Relaxed structures from a DFT study of the aqueous cleavage of the Si-F bond of Si(OSiH3)3-F (a cluster model of fluorinated SiO2) by OH⁻; 3 further explicit waters

They can include metastable forms and fragments. Learned potentials proposed many of the starting structures.

The reactants' complex (1 F, 16 H, 7 O and 4 Si atoms, charge -1, singlet), relaxed in B3LYP-D4 in a continuum of water:
28
pbc="F F F"
Si 2.463 0.073 1.703
O 0.844 0.409 1.845
Si -0.302 1.479 1.456
O 0.223 2.675 0.522
Si 0.765 3.24 -0.934
O -1.654 0.777 0.95
Si -2.587 0.258 -0.312
F -0.704 2.187 2.848
O 0.389 -2.457 -0.672
O -1.353 -3.439 -2.34
O 0.504 0.107 -1.123
O -0.411 -2.423 1.811
H 3.031 0.011 3.069
H 3.127 1.146 0.929
H 2.63 -1.231 1.031
H 2.127 2.735 -1.209
H 0.802 4.716 -0.819
H -0.164 2.857 -2.019
H -2.286 -1.149 -0.641
H -2.394 1.127 -1.493
H -3.994 0.359 0.144
H 1.264 -2.861 -0.761
H -2.122 -2.862 -2.228
H -0.661 -3.069 -1.69
H 0.253 0.213 -2.05
H 0.482 -0.897 -0.962
H -0.186 -1.525 2.098
H -0.085 -2.456 0.848

The products' complex (1 F, 16 H, 7 O and 4 Si atoms, charge -1, singlet), relaxed in B3LYP-D4 in a continuum of water:
28
pbc="F F F"
Si 1.835 -3.151 -1.867
O 0.909 -1.819 -1.582
Si 0.608 -0.546 -0.618
O 0.399 0.782 -1.525
Si -0.547 1.632 -2.571
O -0.814 -0.809 0.158
Si -1.631 -2.028 0.929
F 1.675 1.295 2.23
O 1.839 -0.381 0.408
O 0.4 3.221 1.035
O -1.956 1.776 0.986
O -0.645 0.721 3.408
H 3.27 -2.78 -1.877
H 1.447 -3.696 -3.188
H 1.593 -4.166 -0.814
H -1.96 1.198 -2.449
H -0.43 3.07 -2.239
H -0.073 1.398 -3.955
H -2.022 -3.062 -0.058
H -0.769 -2.638 1.969
H -2.835 -1.43 1.544
H 1.785 0.308 1.164
H 0.812 3.368 0.171
H 0.952 2.516 1.475
H -1.691 0.926 0.593
H -1.143 2.334 0.929
H 0.246 0.902 3.018
H -1.257 1.059 2.727

An intermediate (1 F, 16 H, 7 O and 4 Si atoms, charge -1, singlet), relaxed in B3LYP-D4 in a continuum of water:
28
pbc="F F F"
Si -0.01 0.771 -3.095
O 0.678 -0.499 -2.309
Si 0.622 -1.014 -0.72
O -0.267 0.422 -0.209
Si -1.768 0.53 0.443
O -0.654 -1.986 -0.239
Si -0.979 -3.594 -0.299
F 1.528 -2.433 -1.176
O 1.856 -0.598 0.348
O 1.199 2.65 0.275
O 0.523 2.667 2.924
O 1.207 -0.076 3.016
H 0.299 0.596 -4.536
H 0.546 2.073 -2.655
H -1.485 0.795 -2.935
H -1.881 -0.152 1.756
H -2.825 0.005 -0.458
H -2.035 1.977 0.658
H -0.036 -4.38 0.536
H -2.35 -3.777 0.239
H -0.945 -4.112 -1.689
H 2.596 -1.222 0.327
H 0.829 3.353 -0.279
H 0.691 1.835 0.029
H 0.738 2.758 1.962
H -0.437 2.791 2.976
H 1.422 -0.248 2.073
H 0.939 0.869 3.035
